Relaxed structures from a DFT study of Cl on N's site in free-standing monolayer h-BN

They can include metastable forms and reference structures, such as a clean host or a free molecule. Learned potentials proposed many of the starting structures, and made any amorphous part.

A slab (B81ClN80, charge +1, net moment 1 μB), relaxed in HSE06:
162
Lattice="22.4557 0 0 -11.2278 19.4472 0 0 0 16" pbc="T T F"
N 11.228 16.57 7.044
B 11.228 19.36 6.987
N 11.228 3.601 7.146
B 9.982 4.322 7.142
B 12.474 4.323 7.143
N 9.98 5.762 7.121
N 12.475 5.762 7.121
B 8.735 6.483 7.122
B 11.228 6.483 7.109
B 13.721 6.483 7.123
N 6.238 7.921 7.131
N 8.733 7.922 7.103
N 11.228 7.922 7.093
N 13.723 7.922 7.102
N 16.217 7.922 7.132
B 4.994 8.644 7.14
B 7.487 8.643 7.108
B 9.981 8.642 7.09
B 12.475 8.642 7.089
B 14.968 8.643 7.107
B 17.462 8.644 7.142
N -4.991 10.082 7.122
N 4.991 10.082 7.122
N 7.486 10.083 7.096
N 9.981 10.083 7.08
N 12.475 10.083 7.078
N 14.97 10.083 7.094
B -6.239 10.803 7.104
B -3.744 10.804 7.132
B 3.744 10.804 7.132
B 6.239 10.803 7.105
B 8.734 10.802 7.083
B 11.228 10.801 7.073
B 13.722 10.802 7.082
N -6.238 12.244 7.102
N -3.743 12.243 7.126
N -1.248 12.243 7.141
N 1.248 12.243 7.142
N 3.744 12.243 7.126
N 6.239 12.244 7.102
N 8.733 12.244 7.077
N 11.228 12.244 7.064
N 13.722 12.244 7.078
B -4.991 12.963 7.118
B -2.495 12.964 7.135
B 0 12.964 7.142
B 2.496 12.964 7.136
B 4.991 12.963 7.117
B 7.485 12.961 7.089
B 9.98 12.96 7.064
B 12.475 12.96 7.066
B 14.97 12.961 7.092
N -7.486 14.405 7.102
N -4.992 14.405 7.129
N -2.496 14.405 7.14
N 0 14.405 7.143
N 2.496 14.405 7.141
N 4.992 14.405 7.126
N 7.486 14.405 7.096
N 9.981 14.406 7.058
N 12.475 14.405 7.062
B -6.237 15.123 7.127
B -3.743 15.124 7.144
B -1.247 15.125 7.147
B 1.248 15.125 7.148
B 3.743 15.124 7.144
B 6.238 15.123 7.121
B 8.732 15.118 7.083
B 11.228 15.118 7.051
B 13.724 15.118 7.09
N -8.733 16.566 7.114
N 6.241 16.568 7.149
N 8.733 16.566 7.105
B 9.975 17.27 7.077
B 12.481 17.27 7.082
N -9.973 18.735 7.1
N 9.974 18.735 7.095
B 7.488 0 7.205
B 9.981 0 7.174
B 12.475 0 7.175
B 14.968 0 7.205
N 7.484 1.441 7.207
N 9.98 1.441 7.171
N 12.476 1.441 7.172
N 14.972 1.441 7.208
B 6.245 2.163 7.237
B 8.735 2.162 7.18
B 11.228 2.162 7.162
B 13.72 2.162 7.182
B 16.211 2.163 7.238
N 6.238 3.601 7.223
N 8.733 3.601 7.164
N 13.723 3.601 7.167
N 16.218 3.601 7.226
B 7.49 4.324 7.177
B 14.966 4.324 7.18
N 4.991 5.761 7.207
N 7.486 5.761 7.15
N 14.97 5.762 7.152
N 17.465 5.761 7.211
B 3.75 6.488 7.218
B 6.242 6.484 7.159
B 16.213 6.484 7.162
B 18.705 6.488 7.222
N -3.744 7.921 7.179
N -1.248 7.92 7.229
N 1.248 7.92 7.227
N 3.743 7.921 7.175
B -2.498 8.645 7.185
B 0 8.646 7.21
B 2.498 8.645 7.183
N -2.495 10.081 7.154
N 0 10.081 7.171
N 2.496 10.081 7.153
B -1.248 10.804 7.155
B 1.248 10.804 7.155
N -6.24 16.568 7.157
N -3.745 16.567 7.166
N -1.248 16.566 7.158
N 1.248 16.566 7.159
N 3.745 16.567 7.165
B -7.483 17.282 7.166
B -4.989 17.284 7.183
B -2.494 17.286 7.169
B 0 17.286 7.162
B 2.495 17.286 7.17
B 4.989 17.285 7.179
B 7.483 17.282 7.156
N -7.49 18.729 7.249
N -4.993 18.728 7.222
N -2.496 18.727 7.182
N 0 18.727 7.168
N 2.497 18.727 7.183
N 4.993 18.728 7.218
N 7.49 18.73 7.24
N 4.989 1.44 7.286
N 17.467 1.44 7.284
N 3.744 3.601 7.346
N 18.712 3.601 7.347
B 5 4.326 7.254
B 17.456 4.326 7.257
N -2.497 5.763 7.29
N 2.496 5.763 7.286
B -1.251 6.49 7.299
B 1.251 6.49 7.297
B -8.725 19.438 7.297
B -6.232 19.445 7.263
B 6.232 19.445 7.258
B 8.726 19.438 7.29
B 3.763 2.165 7.378
B 18.692 2.165 7.376
B 2.515 4.339 7.376
B 19.941 4.34 7.377
N 0 5.761 7.375
N 2.498 1.429 7.531
N 19.958 1.429 7.527
B 0 4.347 7.522
N -1.253 3.615 7.558
N 1.253 3.615 7.558
B 1.381 2.236 7.778
B 21.074 2.236 7.776
Cl -0.001 1.595 9.013

A slab (B81ClN80), relaxed in HSE06:
162
Lattice="22.4557 0 0 -11.2278 19.4472 0 0 0 16" pbc="T T F"
N 14.97 1.435 6.709
N 17.467 1.427 6.69
N 19.965 1.403 6.713
B 18.724 2.136 6.718
B 13.726 2.158 6.738
B 16.222 2.151 6.709
N 16.236 3.59 6.731
B 14.987 4.315 6.747
B 17.494 4.299 6.748
B 4.984 12.958 6.745
B 7.485 12.968 6.738
B 9.983 12.983 6.744
N 2.483 14.397 6.738
N 4.98 14.398 6.715
N 7.48 14.408 6.708
N 9.98 14.427 6.727
B 1.235 15.118 6.745
B 3.73 15.117 6.715
B 6.226 15.117 6.697
B 8.726 15.134 6.706
B 11.222 15.162 6.744
N 1.234 16.56 6.736
N 3.728 16.558 6.697
N 6.22 16.555 6.673
N 8.721 16.574 6.687
N 11.215 16.613 6.747
B 2.481 17.28 6.714
B 4.974 17.277 6.679
B 7.465 17.273 6.67
B 9.964 17.308 6.715
N 2.483 18.722 6.714
N 4.972 18.717 6.674
N 7.454 18.709 6.659
N 9.95 18.749 6.71
B 1.239 19.445 6.743
B 3.73 19.441 6.697
B 6.216 19.436 6.671
B 8.687 19.421 6.684
B 9.973 0.002 6.795
B 22.326 0.163 6.792
N 9.982 1.443 6.808
N 12.476 1.44 6.753
B 21.285 1.967 6.794
B 8.738 2.167 6.847
B 11.231 2.163 6.786
N 11.239 3.604 6.797
N 13.735 3.6 6.752
N 18.747 3.567 6.751
B -2.428 4.229 6.813
B 9.993 4.328 6.829
B 12.488 4.323 6.778
N -2.455 5.69 6.824
N 17.491 5.738 6.768
N 9.995 5.769 6.829
N 12.49 5.765 6.785
N 14.988 5.756 6.76
B -3.706 6.436 6.793
B 8.748 6.491 6.85
B 11.243 6.489 6.804
B 13.74 6.482 6.773
B 16.241 6.469 6.765
N -3.723 7.887 6.791
N -1.235 7.885 6.83
N 8.746 7.932 6.83
N 11.242 7.931 6.797
N 13.737 7.925 6.775
N 16.234 7.912 6.771
B -4.971 8.625 6.779
B -2.481 8.615 6.803
B 0.005 8.62 6.842
B 14.986 8.643 6.771
B 7.497 8.651 6.831
B 9.993 8.653 6.804
B 12.489 8.651 6.781
N -4.984 10.073 6.778
N -2.492 10.063 6.793
N -0.001 10.064 6.813
N 2.494 10.073 6.82
N 4.994 10.084 6.813
N 7.493 10.092 6.799
N 9.99 10.095 6.784
N 12.484 10.095 6.774
N 14.977 10.088 6.771
B -6.232 10.807 6.774
B -3.739 10.794 6.784
B -1.249 10.789 6.796
B 1.244 10.791 6.805
B 3.741 10.797 6.8
B 6.241 10.806 6.789
B 8.741 10.814 6.778
B 11.236 10.819 6.771
B 13.73 10.817 6.77
N -3.749 12.241 6.781
N -1.255 12.234 6.783
N 1.24 12.233 6.779
N 3.737 12.237 6.767
N 6.237 12.246 6.755
N -6.244 12.255 6.776
N 8.737 12.256 6.751
N 11.232 12.263 6.757
N 13.722 12.264 6.768
B -7.492 12.99 6.776
B -4.997 12.973 6.781
B -2.503 12.96 6.781
B -0.009 12.955 6.775
B 2.487 12.955 6.761
B 12.475 12.991 6.762
N -7.506 14.44 6.786
N -5.007 14.418 6.789
N -2.508 14.404 6.781
N -0.012 14.398 6.763
N 12.467 14.439 6.763
B -3.756 15.132 6.791
B -1.26 15.123 6.772
B -8.755 15.18 6.788
B -6.255 15.151 6.798
N -8.775 16.637 6.819
N -6.265 16.596 6.823
N -3.76 16.575 6.807
N -1.261 16.565 6.775
B -5.008 17.302 6.835
B -2.509 17.29 6.799
B -0.012 17.284 6.757
B -10.027 17.39 6.809
N -2.505 18.731 6.814
N -0.009 18.726 6.763
B 4.974 0.02 6.939
B 7.476 0.008 6.855
N 7.489 1.449 6.874
B 6.248 2.173 6.934
N -1.162 3.453 6.877
N 8.746 3.608 6.858
B 7.502 4.331 6.9
N 0.02 5.709 6.945
N 7.502 5.772 6.889
B -1.223 6.435 6.859
B 1.257 6.458 6.945
B 3.758 6.485 6.939
B 6.254 6.492 6.902
N 1.252 7.901 6.881
N 3.752 7.922 6.88
N 6.25 7.931 6.862
B 2.498 8.631 6.861
B 4.998 8.645 6.852
B -7.514 17.331 6.853
N -5.006 18.742 6.874
N -7.521 18.771 6.939
N -10.066 18.874 6.873
N 4.998 1.457 6.98
N 6.256 3.612 6.953
B 5.014 4.335 7.013
N 2.514 5.76 6.985
N 5.009 5.772 6.956
B 2.459 0.062 7.063
B 3.769 2.181 7.139
N 3.773 3.619 7.135
B 0.036 4.26 7.067
B 2.526 4.334 7.141
N 2.529 1.47 7.339
N 1.29 3.615 7.341
B 1.437 2.269 7.816
Cl 0.6 1.784 9.341

A slab (B81ClN80, charge -1, net moment 1 μB), relaxed in r2SCAN+rVV10:
162
Lattice="22.4948 0 0 -11.2474 19.4811 0 0 0 16" pbc="T T F"
B 4.94 0.001 6.646
B 7.464 0 6.591
B 9.987 0 6.573
B 12.508 0 6.573
B 15.031 0 6.589
B 17.555 0.001 6.644
N 2.329 1.434 6.646
N 4.913 1.44 6.608
N 7.456 1.442 6.573
N 9.985 1.442 6.56
N 12.51 1.442 6.559
N 15.039 1.442 6.572
N 17.581 1.44 6.606
N 20.166 1.433 6.645
B 3.611 2.143 6.632
B 18.884 2.143 6.631
B 6.179 2.153 6.594
B 8.718 2.156 6.572
B 11.247 2.157 6.565
B 13.777 2.156 6.571
B 16.316 2.153 6.593
N 6.209 3.597 6.615
N 8.728 3.599 6.594
N 11.247 3.6 6.587
N 13.767 3.599 6.592
N 16.285 3.597 6.614
B 7.467 4.313 6.627
B 9.987 4.316 6.611
B 12.508 4.316 6.61
B 15.028 4.313 6.625
N -1.255 16.605 6.649
N 1.255 16.605 6.649
B -2.513 17.324 6.636
B 0 17.324 6.624
B 2.513 17.324 6.635
N -5.036 18.765 6.624
N -2.518 18.765 6.59
N 0 18.765 6.581
N 2.518 18.765 6.589
N 5.036 18.764 6.623
B -0.967 2.15 6.652
B 0.967 2.15 6.652
N 3.694 3.593 6.671
N 18.801 3.593 6.67
B 4.947 4.308 6.671
B 17.548 4.308 6.669
N 4.974 5.759 6.734
N 7.481 5.759 6.677
N 9.992 5.76 6.658
N 12.503 5.76 6.658
N 15.014 5.759 6.675
N 17.521 5.759 6.732
B 6.226 6.478 6.729
B 8.735 6.478 6.694
B 11.247 6.478 6.686
B 13.76 6.478 6.693
B 16.269 6.478 6.727
N 8.742 7.923 6.75
N 11.247 7.922 6.745
N 13.753 7.923 6.749
N -2.505 14.442 6.739
N 0 14.444 6.73
N 2.505 14.442 6.739
B -3.76 15.162 6.731
B -1.254 15.163 6.705
B 1.254 15.163 6.705
B 3.76 15.162 6.73
N -3.764 16.604 6.678
N 3.764 16.603 6.676
B -5.024 17.324 6.685
B 5.024 17.324 6.683
N -7.55 18.766 6.744
N 7.55 18.765 6.743
N -1.2 3.609 6.83
N 1.2 3.609 6.83
B -2.446 4.309 6.792
B 2.446 4.309 6.793
N -2.48 5.77 6.849
B -3.726 6.484 6.806
B 3.726 6.484 6.808
N -3.741 7.936 6.834
N 3.741 7.936 6.836
N 6.239 7.926 6.776
N 16.256 7.926 6.774
B 7.49 8.646 6.782
B 9.995 8.644 6.775
B 12.5 8.644 6.774
B 15.005 8.646 6.781
B -4.99 8.652 6.812
B 4.99 8.653 6.813
N -4.997 10.1 6.825
N 4.997 10.1 6.827
N 7.495 10.092 6.82
N 9.996 10.088 6.83
N 12.499 10.088 6.83
N 15 10.092 6.819
B -6.247 10.82 6.826
B -3.75 10.83 6.831
B -1.25 10.836 6.849
B 1.251 10.836 6.849
B 3.75 10.83 6.832
B 6.247 10.82 6.827
B 8.746 10.814 6.844
B 13.749 10.814 6.844
N -6.25 12.265 6.832
N -3.752 12.275 6.809
N -1.251 12.281 6.809
N 1.251 12.281 6.809
N 3.752 12.275 6.81
N 6.25 12.265 6.832
B -5.004 12.994 6.807
B -2.503 12.999 6.787
B 0 13.001 6.784
B 2.503 12.999 6.787
B 5.004 12.994 6.807
N -5.007 14.437 6.777
N 5.007 14.437 6.776
B -6.262 15.16 6.8
B 6.262 15.16 6.799
N -6.269 16.601 6.761
N 6.269 16.601 6.759
B -7.528 17.327 6.814
B 7.528 17.327 6.813
B 2.424 0.009 6.852
B 20.071 0.009 6.851
B 0 4.37 6.882
N 0 5.811 6.925
N 2.48 5.77 6.85
B -1.246 6.51 6.901
B 1.246 6.51 6.901
N -1.25 7.958 6.903
N 1.25 7.958 6.903
B -2.497 8.668 6.867
B 0 8.674 6.9
B 2.498 8.668 6.869
N -2.5 10.114 6.854
N 0 10.12 6.873
N 2.5 10.114 6.855
B 11.247 10.811 6.86
N 8.748 12.256 6.88
N 11.247 12.253 6.916
N 13.747 12.256 6.88
B 7.502 12.987 6.858
B 9.999 12.981 6.926
B 12.496 12.981 6.926
B 14.993 12.987 6.859
N -7.505 14.429 6.859
N 7.505 14.429 6.858
B 8.757 15.155 6.919
B 13.738 15.155 6.92
N -8.762 16.593 6.921
N 8.762 16.593 6.92
N 9.999 14.42 6.975
N 12.496 14.42 6.976
B 11.247 15.15 7.032
N 11.247 16.582 7.129
B 10.006 17.325 7.077
B 12.488 17.325 7.078
N -10.008 18.755 7.171
N 10.008 18.755 7.171
B 11.247 19.4 7.647
Cl -0.001 0.411 9.441

A slab (B81ClN80, charge -1, net moment 1 μB), relaxed in HSE06:
162
Lattice="22.4557 0 0 -11.2278 19.4472 0 0 0 16" pbc="T T F"
B 4.932 0.003 6.63
B 7.451 0.003 6.594
B 9.969 0.003 6.59
B 12.487 0.003 6.59
B 15.005 0.003 6.594
B 17.524 0.003 6.631
N 2.321 1.431 6.627
N 4.904 1.439 6.602
N 7.443 1.441 6.589
N 9.967 1.442 6.59
N 12.489 1.442 6.59
N 15.013 1.441 6.589
N 17.552 1.439 6.602
N 20.135 1.431 6.627
B -0.96 2.148 6.619
B 0.96 2.148 6.619
B 3.602 2.139 6.609
B 6.168 2.15 6.593
B 16.288 2.15 6.593
B 18.854 2.139 6.609
B 8.703 2.154 6.591
B 11.228 2.155 6.592
B 13.753 2.154 6.591
N 3.687 3.587 6.62
N 6.199 3.591 6.593
N 8.713 3.594 6.594
N 11.228 3.595 6.595
N 13.743 3.594 6.594
N 16.257 3.591 6.593
N 18.769 3.587 6.621
B 4.938 4.301 6.615
B 7.454 4.306 6.599
B 9.97 4.309 6.599
B 12.486 4.309 6.599
B 15.002 4.306 6.599
B 17.518 4.301 6.615
N 7.468 5.75 6.612
N 14.988 5.75 6.612
N 4.966 5.75 6.639
N 9.974 5.75 6.608
N 12.482 5.75 6.608
N 17.49 5.75 6.639
B 6.215 6.468 6.63
B 8.72 6.467 6.617
B 11.228 6.468 6.616
B 13.736 6.467 6.617
B 16.241 6.468 6.63
N 6.228 7.914 6.642
N 8.726 7.91 6.634
N 11.228 7.91 6.633
N 13.729 7.91 6.634
N 16.228 7.914 6.641
B 7.477 8.632 6.645
B 9.977 8.63 6.646
B 12.479 8.63 6.646
B 14.979 8.632 6.644
N -4.988 10.085 6.649
B -3.744 10.813 6.643
B -1.248 10.82 6.642
B 1.249 10.82 6.643
B 3.744 10.813 6.645
N -3.746 12.255 6.633
N -1.249 12.262 6.619
N 1.249 12.262 6.62
N 3.746 12.255 6.635
B -4.996 12.973 6.649
B -2.499 12.978 6.62
B 0 12.98 6.612
B 2.499 12.979 6.621
N -4.999 14.414 6.648
N -2.501 14.419 6.609
N 0 14.421 6.598
N 2.501 14.419 6.61
N 4.999 14.414 6.65
B -3.753 15.138 6.623
B -1.251 15.139 6.598
B 1.252 15.139 6.599
B 3.753 15.138 6.624
N -3.758 16.577 6.613
N -1.253 16.579 6.592
N 1.253 16.579 6.592
N 3.758 16.577 6.614
B -5.015 17.297 6.633
B -2.509 17.296 6.597
B 0 17.296 6.59
B 2.509 17.296 6.598
B 5.015 17.296 6.635
N -5.027 18.735 6.608
N -2.513 18.735 6.591
N 0 18.736 6.589
N 2.513 18.735 6.591
N 5.027 18.734 6.609
B -2.441 4.305 6.705
B 2.441 4.305 6.705
N -2.475 5.764 6.719
N 2.475 5.764 6.719
B -3.719 6.475 6.676
B -1.244 6.504 6.741
B 1.244 6.504 6.741
B 3.72 6.475 6.676
N -3.734 7.925 6.669
N -1.247 7.948 6.709
N 1.248 7.948 6.709
N 3.734 7.925 6.669
B -4.981 8.64 6.652
B 4.981 8.64 6.653
B -2.493 8.656 6.677
B 0 8.663 6.695
B 2.493 8.656 6.678
N -2.496 10.099 6.651
N 0 10.105 6.657
N 2.496 10.099 6.652
N 4.988 10.085 6.65
N 7.482 10.076 6.66
N 9.979 10.071 6.674
N 12.477 10.071 6.674
N 14.974 10.076 6.659
B -6.236 10.803 6.658
B 6.237 10.803 6.66
B 8.731 10.796 6.683
B 11.228 10.793 6.698
B 13.725 10.796 6.683
N -6.24 12.245 6.667
N 6.24 12.245 6.669
N 8.733 12.236 6.718
N 13.723 12.236 6.717
B 4.996 12.973 6.651
B 7.489 12.965 6.705
B 14.967 12.965 6.704
N -7.492 14.404 6.724
N 7.492 14.404 6.726
B -6.251 15.135 6.686
B 6.251 15.135 6.688
N -6.258 16.574 6.684
N 6.258 16.574 6.685
B -7.515 17.298 6.749
B 7.515 17.298 6.75
N -7.537 18.734 6.712
N 7.538 18.734 6.713
B 2.419 0.009 6.827
B 20.037 0.009 6.827
N -1.197 3.607 6.751
N 1.198 3.607 6.751
B 0 4.369 6.778
N 0 5.808 6.777
N 11.228 12.232 6.75
B 9.981 12.959 6.768
B 12.474 12.959 6.768
N 9.982 14.394 6.835
N 12.474 14.394 6.834
B 8.742 15.128 6.799
B 13.714 15.128 6.798
N -8.747 16.562 6.831
N 8.747 16.562 6.831
B 11.228 15.121 6.904
N 11.228 16.547 7.031
B 9.989 17.29 7.004
B 12.467 17.29 7.004
N -9.991 18.714 7.14
N 9.991 18.714 7.14
B 11.228 19.34 7.63
Cl 0 0.387 9.411

A slab (B81ClN80, charge -2), relaxed in HSE06:
162
Lattice="22.4557 0 0 -11.2278 19.4472 0 0 0 16" pbc="T T F"
B 9.971 0.002 6.747
B 12.486 0.002 6.748
B 11.228 2.154 6.747
N -1.213 3.616 6.726
N 1.213 3.617 6.727
N 8.716 3.593 6.743
N 11.228 3.593 6.74
N 13.74 3.593 6.742
N 16.252 3.592 6.749
N 18.76 3.589 6.748
B -2.468 4.325 6.726
B 2.468 4.325 6.729
B 4.956 4.308 6.739
B 7.463 4.309 6.738
B 9.973 4.309 6.735
B 12.483 4.309 6.734
B 14.993 4.309 6.736
B 17.5 4.308 6.736
B 0 4.375 6.706
N 7.472 5.749 6.722
N 9.976 5.749 6.722
N 12.481 5.749 6.721
N 14.985 5.749 6.718
N -2.482 5.768 6.7
N 0 5.799 6.684
N 2.483 5.768 6.703
N 4.972 5.752 6.718
N 17.485 5.752 6.713
B -3.731 6.484 6.699
B -1.248 6.507 6.686
B 1.249 6.507 6.688
B 3.732 6.484 6.704
B 6.224 6.471 6.714
B 8.725 6.468 6.717
B 11.228 6.467 6.716
B 13.732 6.468 6.713
B 16.232 6.471 6.709
N -3.737 7.926 6.688
N -1.248 7.943 6.679
N 1.248 7.943 6.682
N 3.738 7.926 6.694
N 6.23 7.913 6.703
N 8.728 7.908 6.708
N 11.228 7.907 6.708
N 13.728 7.908 6.703
N 16.226 7.913 6.696
B -4.986 8.642 6.689
B 4.987 8.642 6.696
B 7.481 8.631 6.704
B 9.979 8.627 6.707
B 12.478 8.627 6.705
B 14.976 8.631 6.697
B -2.496 8.657 6.681
B 0 8.662 6.678
B 2.497 8.657 6.686
N -4.989 10.084 6.686
N -2.496 10.097 6.68
N 0 10.101 6.678
N 2.497 10.097 6.685
N 4.989 10.084 6.694
N 7.483 10.073 6.703
N 9.979 10.068 6.711
N 12.477 10.068 6.708
N 14.974 10.073 6.696
B -6.237 10.8 6.694
B -3.745 10.812 6.684
B -1.249 10.819 6.68
B 1.249 10.819 6.683
B 3.745 10.812 6.691
B 6.238 10.8 6.702
B 8.732 10.79 6.713
B 11.228 10.786 6.719
B 13.724 10.79 6.708
N -6.239 12.241 6.704
N 6.239 12.241 6.712
N 8.733 12.23 6.731
N 11.228 12.226 6.745
N 13.724 12.231 6.725
N -3.746 12.253 6.691
N -1.249 12.259 6.686
N 1.249 12.259 6.689
N 3.746 12.253 6.698
B -4.995 12.97 6.705
B -2.499 12.977 6.693
B 0 12.979 6.692
B 2.499 12.977 6.698
B 4.996 12.97 6.712
B 7.488 12.957 6.733
B 14.968 12.957 6.727
N -4.999 14.412 6.724
N -2.501 14.418 6.706
N 0 14.42 6.703
N 2.501 14.418 6.711
N 4.999 14.412 6.73
B -3.752 15.136 6.723
B -1.251 15.138 6.71
B 1.251 15.138 6.713
B 3.752 15.136 6.729
N -3.758 16.577 6.741
N -1.253 16.578 6.724
N 1.254 16.578 6.726
N 3.759 16.577 6.746
B -2.507 17.295 6.737
B 0 17.295 6.731
B 2.508 17.295 6.74
N -2.514 18.735 6.749
N 0 18.735 6.742
B 4.938 0.003 6.816
B 7.455 0.002 6.763
B 15.001 0.002 6.765
B 17.518 0.002 6.817
N 4.908 1.442 6.801
N 7.445 1.441 6.764
N 9.968 1.441 6.75
N 12.488 1.441 6.751
N 15.011 1.441 6.764
N 17.548 1.442 6.801
B 3.63 2.149 6.801
B 18.826 2.149 6.799
B -1.041 2.19 6.789
B 1.042 2.191 6.79
B 6.18 2.153 6.771
B 8.708 2.154 6.752
B 13.748 2.154 6.752
B 16.276 2.153 6.771
N 3.696 3.59 6.751
N 6.205 3.592 6.751
B 9.981 12.946 6.761
B 12.475 12.946 6.759
N -7.49 14.398 6.757
N 7.491 14.398 6.763
N 9.981 14.384 6.818
N 12.475 14.385 6.816
B -6.249 15.129 6.757
B 6.249 15.129 6.763
B 8.739 15.111 6.817
B 13.718 15.111 6.814
N -6.259 16.572 6.792
N 6.259 16.572 6.797
B -5.012 17.294 6.771
B 5.013 17.294 6.775
N -5.028 18.735 6.778
N 2.514 18.735 6.751
N 5.029 18.735 6.781
N 2.326 1.44 6.859
N 20.13 1.44 6.858
B 11.228 15.098 6.882
N 8.744 16.55 6.883
N -8.743 16.55 6.88
B -7.51 17.289 6.861
B 7.51 17.289 6.864
N -7.54 18.735 6.888
N 7.541 18.735 6.89
N 11.228 16.528 7.026
B 9.985 17.25 7.049
B 12.471 17.25 7.047
B -8.803 19.444 7.023
B 8.803 19.444 7.023
N -9.99 18.675 7.279
N 9.99 18.675 7.28
B 11.228 19.21 7.766
Cl 0 0.686 9.322

A slab (B81ClN80, charge +2), relaxed in HSE06:
162
Lattice="22.4557 0 0 -11.2278 19.4472 0 0 0 16" pbc="T T F"
B 9.983 0.004 7.117
B 12.473 0.004 7.119
N 9.981 1.444 7.1
N 12.475 1.444 7.101
B 8.742 2.167 7.129
B 11.228 2.166 7.085
B 13.714 2.167 7.131
N 8.734 3.605 7.111
N 11.228 3.605 7.069
N 13.721 3.605 7.113
B 9.984 4.327 7.077
B 12.472 4.327 7.078
N 7.488 5.766 7.136
N 9.981 5.765 7.067
N 12.475 5.765 7.068
N 14.968 5.766 7.138
B 8.738 6.488 7.092
B 11.228 6.486 7.061
B 13.718 6.488 7.093
N 8.734 7.925 7.088
N 11.228 7.925 7.063
N 13.722 7.925 7.089
B 7.49 8.646 7.118
B 9.982 8.644 7.075
B 12.474 8.644 7.076
B 14.966 8.646 7.119
N 7.486 10.085 7.12
N 9.981 10.084 7.089
N 12.475 10.084 7.089
N 14.97 10.085 7.121
B 6.24 10.804 7.147
B 8.734 10.801 7.112
B 11.228 10.799 7.099
B 13.722 10.8 7.112
B 16.215 10.804 7.147
N 8.733 12.243 7.141
N 11.228 12.243 7.135
N 13.723 12.243 7.14
N -1.248 16.569 7.139
N 1.248 16.569 7.14
B 0 17.289 7.128
N 0 18.73 7.112
B 7.495 0.004 7.206
B 14.961 0.004 7.209
N 7.49 1.444 7.192
N 14.966 1.444 7.196
N 6.243 3.606 7.242
N 16.212 3.606 7.246
B 7.497 4.33 7.156
B 14.959 4.33 7.159
B 6.249 6.492 7.182
B 16.206 6.492 7.184
N 6.24 7.926 7.159
N 16.216 7.926 7.16
B 4.998 8.651 7.194
B 17.457 8.651 7.195
N -4.992 10.086 7.175
N -2.496 10.085 7.233
N 2.496 10.085 7.233
N 4.992 10.086 7.174
B -3.745 10.807 7.193
B -1.249 10.809 7.229
B 1.249 10.809 7.23
B 3.745 10.807 7.193
N -6.238 12.244 7.157
N -3.743 12.246 7.177
N -1.248 12.246 7.193
N 1.248 12.246 7.193
N 3.743 12.246 7.178
N 6.238 12.245 7.157
B -4.99 12.963 7.171
B -2.495 12.967 7.177
B 0 12.967 7.18
B 2.495 12.967 7.178
B 4.99 12.963 7.173
B 7.484 12.956 7.167
B 9.98 12.953 7.164
B 12.476 12.953 7.164
B 14.972 12.956 7.166
N -7.484 14.402 7.214
N -4.991 14.407 7.188
N -2.496 14.407 7.165
N 0 14.407 7.157
N 2.496 14.407 7.166
N 4.991 14.407 7.19
N 7.484 14.402 7.216
N 9.98 14.401 7.236
N 12.476 14.401 7.235
B -6.234 15.118 7.228
B -3.741 15.125 7.181
B -1.247 15.127 7.152
B 1.247 15.127 7.153
B 3.741 15.125 7.183
B 6.234 15.118 7.23
N -3.744 16.569 7.193
N 3.744 16.569 7.196
B -2.492 17.288 7.16
B 2.492 17.288 7.162
N -2.496 18.73 7.153
N 2.496 18.73 7.155
B 6.263 2.17 7.268
B 16.193 2.17 7.272
B 5.016 4.338 7.319
B 17.44 4.338 7.323
N 4.996 5.768 7.268
N 17.46 5.768 7.271
B 3.762 6.503 7.317
B 18.694 6.503 7.319
N -3.747 7.929 7.262
N 3.747 7.929 7.261
B -2.501 8.653 7.283
B 0 8.655 7.329
B 2.501 8.653 7.282
N 0 10.084 7.262
B 8.727 15.102 7.271
B 11.228 15.098 7.293
B 13.729 15.102 7.27
N -6.238 16.567 7.29
N 6.238 16.567 7.293
B -4.982 17.284 7.256
B 4.982 17.284 7.26
N -4.99 18.73 7.283
N 4.99 18.73 7.287
B 5.014 -0.001 7.397
B 17.442 -0.001 7.401
N 5.007 1.443 7.394
N 17.448 1.443 7.398
N -2.505 5.779 7.442
N 2.505 5.779 7.44
N -1.249 7.926 7.358
N 1.249 7.926 7.358
N -8.725 16.553 7.385
N 8.725 16.553 7.387
N 11.228 16.553 7.44
B -7.471 17.27 7.396
B 7.471 17.269 7.399
B 3.81 2.18 7.532
B 18.646 2.18 7.536
N 3.757 3.611 7.474
N 18.699 3.611 7.478
B -1.257 6.506 7.46
B 1.257 6.506 7.459
B 9.963 17.222 7.512
B 12.493 17.222 7.511
N -7.48 18.726 7.51
N 7.48 18.726 7.514
B 2.544 4.371 7.555
B 19.912 4.372 7.558
N 0 5.77 7.568
B -8.686 19.421 7.714
B 8.686 19.421 7.716
N 2.546 1.438 7.787
N 19.91 1.437 7.79
N -1.27 3.646 7.81
N 1.271 3.646 7.809
B 0 4.376 7.754
N -9.952 18.687 7.772
N 9.953 18.687 7.773
B 1.505 2.307 7.996
B 20.951 2.307 7.997
B 11.228 19.151 7.975
Cl 0.001 1.432 8.939
